Relaxed structures: Im-3m Ta(110) on Pnma Co2Si(101)

8 cells of Ta(110) on 2 of Co2Si(101), with [3-31] along [010]; the film is strained by +3.2% and −2.1% in the plane and −0.5% along its normal. The learned potential PET-MAD placed the film on the substrate, for up to three pairs of terminations. DFT then relaxed up to 6 Å on each side of the interface, with the rest of the substrate held and the rest of the film rigid, and the same atoms of each slab alone.

The strained slab of Im-3m Ta(110) alone (40 Ta atoms), relaxed in r2SCAN+rVV10:
40
Lattice="7.3186 0 0 0 8.4718 0 0 0 22.4" pbc="T T F"
Ta 6.782 0.391 6.656
Ta 2.208 1.45 6.655
Ta 4.951 2.508 6.655
Ta 0.377 3.567 6.656
Ta 3.122 4.627 6.656
Ta 5.867 5.686 6.655
Ta 1.292 6.744 6.655
Ta 4.036 7.803 6.655
Ta 4.493 0.92 8.88
Ta 7.238 1.979 8.88
Ta 2.664 3.038 8.88
Ta 5.408 4.097 8.879
Ta 0.834 5.156 8.88
Ta 3.579 6.215 8.88
Ta 6.323 7.274 8.88
Ta 1.749 8.333 8.879
Ta 6.781 0.391 11.201
Ta 2.207 1.45 11.201
Ta 4.951 2.508 11.201
Ta 0.377 3.567 11.201
Ta 3.122 4.626 11.201
Ta 5.866 5.685 11.201
Ta 1.292 6.744 11.201
Ta 4.036 7.803 11.201
Ta 4.494 0.919 13.554
Ta 7.238 1.978 13.554
Ta 2.664 3.037 13.554
Ta 5.408 4.096 13.554
Ta 0.834 5.155 13.554
Ta 3.579 6.214 13.554
Ta 6.323 7.272 13.554
Ta 1.749 8.332 13.554
Ta 6.782 0.386 15.747
Ta 2.208 1.445 15.747
Ta 4.953 2.504 15.747
Ta 0.379 3.563 15.747
Ta 3.123 4.622 15.747
Ta 5.868 5.681 15.747
Ta 1.294 6.74 15.747
Ta 4.038 7.799 15.747

The interface (48 Co, 24 Si and 40 Ta atoms), relaxed in r2SCAN+rVV10:
112
Lattice="7.3186 0 0 0 8.4718 0 0 0 35.84" pbc="T T F"
Si 0.915 2.813 7.047
Si 4.574 2.813 7.047
Co 2.744 1.147 7.337
Co 6.404 1.147 7.337
Co 2.745 6.932 7.641
Co 6.404 6.932 7.641
Co 0.919 5.1 7.656
Co 4.578 5.1 7.656
Si 0.915 8.226 7.66
Si 4.575 8.226 7.66
Co 2.744 3.404 8.147
Co 6.403 3.404 8.147
Co 0.915 1.683 9.003
Co 4.575 1.683 9.003
Si 2.746 5.392 9.273
Si 6.405 5.392 9.273
Co 0.915 6.737 9.449
Co 4.574 6.737 9.449
Co 2.745 0.041 9.463
Co 6.405 0.041 9.463
Co 0.916 4.096 9.774
Co 4.576 4.096 9.774
Si 2.745 2.35 10.155
Si 6.405 2.35 10.155
Si 0.915 0.073 10.87
Si 4.575 0.073 10.87
Co 2.745 6.806 11.191
Co 6.404 6.806 11.191
Co 0.915 2.365 11.508
Co 4.574 2.365 11.508
Co 2.745 4.192 11.523
Co 6.405 4.192 11.523
Si 0.916 5.51 11.682
Si 4.575 5.51 11.682
Co 2.744 0.681 12.031
Co 6.404 0.681 12.031
Co 0.91 7.481 12.899
Co 4.576 7.481 12.898
Si 2.751 2.651 13.227
Si 6.412 2.654 13.228
Co 0.921 3.982 13.377
Co 4.573 3.985 13.398
Co 2.724 5.804 13.398
Co 6.409 5.81 13.388
Co 0.929 1.364 13.755
Co 4.592 1.371 13.754
Si 2.743 8.104 14.075
Si 6.41 8.147 14.078
Si 4.552 5.872 14.716
Si 0.906 5.797 14.784
Co 2.729 4.042 15.126
Co 6.423 4.063 15.095
Co 2.762 1.425 15.508
Co 6.458 1.452 15.542
Co 0.929 8.126 15.499
Co 4.565 8.138 15.481
Si 0.941 2.747 15.716
Si 4.621 2.72 15.677
Co 2.713 6.433 15.939
Co 6.386 6.506 15.856
Co 4.541 4.738 16.645
Co 0.847 4.707 16.799
Si 2.723 8.354 17.258
Si 6.49 8.419 17.264
Co 4.655 1.194 17.405
Co 2.939 2.965 17.404
Co 1.013 1.313 17.517
Co 6.39 3.16 17.454
Co 4.505 6.999 17.638
Si 6.262 5.457 17.745
Co 0.877 6.977 17.728
Si 2.688 5.163 17.817
Ta 4.64 4.209 19.402
Ta 3.651 1.065 19.609
Ta 6.394 2.006 19.603
Ta 1.818 3.101 19.552
Ta 1.003 0.014 19.702
Ta 5.709 7.377 19.693
Ta 0.314 5.286 19.777
Ta 2.96 6.515 19.885
Ta 4.206 2.684 21.891
Ta 6.941 3.692 21.949
Ta 6.016 0.562 21.977
Ta 1.443 1.608 21.959
Ta 2.377 4.749 21.99
Ta 5.13 5.785 21.953
Ta 0.572 6.911 22.025
Ta 3.332 8.003 22.049
Ta 1.008 0.017 24.287
Ta 3.752 1.076 24.287
Ta 6.497 2.135 24.287
Ta 1.922 3.194 24.287
Ta 4.667 4.253 24.287
Ta 0.093 5.312 24.287
Ta 2.837 6.371 24.287
Ta 5.582 7.43 24.287
Ta 6.039 0.545 26.64
Ta 1.465 1.604 26.64
Ta 4.209 2.663 26.64
Ta 6.954 3.722 26.64
Ta 2.38 4.781 26.64
Ta 5.124 5.84 26.64
Ta 0.55 6.899 26.64
Ta 3.295 7.958 26.64
Ta 1.009 0.012 28.833
Ta 3.754 1.071 28.833
Ta 6.498 2.13 28.833
Ta 1.924 3.189 28.833
Ta 4.669 4.248 28.833
Ta 0.095 5.307 28.833
Ta 2.839 6.366 28.833
Ta 5.583 7.425 28.833

The interface (48 Co, 24 Si and 40 Ta atoms), relaxed in r2SCAN+rVV10:
112
Lattice="7.3186 0 0 0 8.4718 0 0 0 35.84" pbc="T T F"
Co 2.746 3.285 6.836
Co 6.405 3.285 6.836
Co 0.916 1.684 7.596
Co 4.576 1.684 7.596
Si 2.745 5.34 7.831
Si 6.404 5.34 7.831
Co 2.746 0.065 7.994
Co 6.405 0.065 7.994
Co 0.915 6.662 8.021
Co 4.574 6.662 8.021
Co 0.915 4.033 8.26
Co 4.574 4.033 8.26
Si 2.746 2.279 8.751
Si 6.405 2.279 8.751
Si 0.916 0.059 9.335
Si 4.575 0.059 9.335
Co 2.745 6.818 9.694
Co 6.404 6.818 9.694
Co 2.745 4.197 10.042
Co 6.404 4.197 10.042
Co 0.914 2.379 10.059
Co 4.574 2.379 10.059
Si 0.916 5.517 10.169
Si 4.575 5.517 10.169
Co 2.745 0.678 10.554
Co 6.404 0.678 10.554
Co 0.915 7.486 11.383
Co 4.574 7.486 11.383
Si 2.745 2.653 11.762
Si 6.404 2.653 11.762
Co 0.915 3.987 11.901
Co 4.574 3.987 11.901
Co 2.744 5.813 11.924
Co 6.403 5.813 11.924
Co 0.915 1.349 12.236
Co 4.574 1.349 12.236
Si 2.744 8.101 12.57
Si 6.404 8.101 12.57
Si 0.918 5.818 13.312
Si 4.564 5.816 13.31
Co 2.741 4.087 13.647
Co 6.407 4.093 13.635
Co 2.747 1.447 13.975
Co 6.409 1.451 13.973
Co 0.919 8.111 13.96
Co 4.567 8.099 13.959
Si 0.917 2.786 14.128
Si 4.58 2.788 14.12
Co 2.739 6.425 14.509
Co 6.398 6.446 14.47
Co 4.558 4.723 15.332
Co 0.898 4.753 15.344
Si 2.744 8.412 15.7
Si 6.405 8.415 15.701
Co 4.6 1.262 15.829
Co 6.451 3.108 15.828
Co 0.916 1.284 15.877
Co 2.712 3.068 15.853
Co 0.895 7.113 16.155
Co 4.561 7.066 16.163
Si 6.366 5.403 16.517
Si 2.706 5.298 16.567
Si 4.601 3.084 17.204
Si 0.986 3.142 17.418
Co 2.746 1.445 17.659
Co 6.452 1.611 17.694
Si 4.597 0.174 17.851
Co 4.548 5.225 17.902
Co 0.817 5.418 17.907
Co 2.755 7.143 17.92
Co 6.378 7.305 17.924
Si 0.925 0.113 17.954
Ta 6.923 3.94 19.687
Ta 2.49 4.973 19.71
Ta 4.242 2.78 19.76
Ta 1.431 1.9 19.885
Ta 6.123 0.668 19.972
Ta 5.191 6.162 19.962
Ta 0.673 6.994 20.029
Ta 3.25 8.263 20.025
Ta 3.757 1.328 22.225
Ta 6.517 2.39 22.156
Ta 1.94 3.425 22.178
Ta 4.635 4.434 22.151
Ta 0.09 5.444 22.2
Ta 2.845 6.556 22.217
Ta 1.033 0.243 22.253
Ta 5.605 7.637 22.253
Ta 6.046 0.756 24.523
Ta 1.472 1.815 24.523
Ta 4.217 2.874 24.523
Ta 6.961 3.933 24.523
Ta 2.387 4.992 24.523
Ta 5.132 6.051 24.523
Ta 0.558 7.11 24.523
Ta 3.302 8.169 24.523
Ta 1.015 0.225 26.876
Ta 3.759 1.284 26.876
Ta 6.504 2.343 26.876
Ta 1.93 3.402 26.876
Ta 4.674 4.461 26.876
Ta 0.1 5.52 26.876
Ta 2.845 6.579 26.876
Ta 5.589 7.638 26.876
Ta 6.048 0.751 29.07
Ta 1.474 1.81 29.07
Ta 4.219 2.869 29.07
Ta 6.963 3.928 29.07
Ta 2.389 4.987 29.07
Ta 5.133 6.046 29.07
Ta 0.559 7.105 29.07
Ta 3.304 8.164 29.07

The slab of Pnma Co2Si(101) alone (48 Co and 24 Si atoms), relaxed in r2SCAN+rVV10:
72
Lattice="7.3186 0 0 0 8.4718 0 0 0 25.6" pbc="T T F"
Co 2.746 3.285 7.253
Co 6.405 3.285 7.253
Co 0.916 1.684 8.013
Co 4.576 1.684 8.013
Si 2.745 5.34 8.248
Si 6.404 5.34 8.248
Co 2.746 0.065 8.411
Co 6.405 0.065 8.411
Co 0.915 6.662 8.438
Co 4.574 6.662 8.438
Co 0.915 4.033 8.678
Co 4.574 4.033 8.678
Si 2.746 2.279 9.168
Si 6.405 2.279 9.168
Si 0.916 0.059 9.752
Si 4.575 0.059 9.752
Co 2.745 6.818 10.112
Co 6.404 6.818 10.112
Co 0.914 2.379 10.476
Co 4.574 2.379 10.476
Co 2.745 4.197 10.46
Co 6.404 4.197 10.46
Si 0.916 5.517 10.587
Si 4.575 5.517 10.587
Co 2.745 0.678 10.971
Co 6.404 0.678 10.971
Co 0.915 7.486 11.8
Co 4.574 7.486 11.8
Si 2.745 2.653 12.179
Si 6.404 2.653 12.179
Co 0.915 3.987 12.318
Co 4.574 3.987 12.318
Co 2.744 5.813 12.341
Co 6.403 5.813 12.341
Co 0.915 1.349 12.653
Co 4.574 1.349 12.653
Si 2.744 8.101 12.987
Si 6.404 8.101 12.987
Si 0.914 5.816 13.73
Si 4.574 5.816 13.73
Co 2.744 4.09 14.056
Co 6.404 4.09 14.056
Co 2.744 1.449 14.398
Co 6.404 1.449 14.398
Co 0.915 8.113 14.382
Co 4.574 8.113 14.382
Si 0.915 2.787 14.541
Si 4.574 2.787 14.541
Co 2.744 6.448 14.905
Co 6.403 6.447 14.906
Co 0.914 4.729 15.75
Co 4.574 4.729 15.75
Si 2.744 8.418 16.147
Si 6.404 8.418 16.147
Co 0.915 1.297 16.266
Co 4.574 1.297 16.266
Co 2.744 3.091 16.268
Co 6.404 3.091 16.267
Co 0.915 7.092 16.562
Co 4.574 7.092 16.562
Si 2.744 5.377 16.953
Si 6.404 5.377 16.953
Si 0.914 3.14 17.704
Si 4.574 3.141 17.703
Co 2.744 1.436 18.015
Co 6.403 1.436 18.015
Co 0.915 5.391 18.244
Co 4.573 5.393 18.245
Co 2.744 7.266 18.248
Co 6.404 7.266 18.248
Si 0.915 0.087 18.403
Si 4.574 0.086 18.403
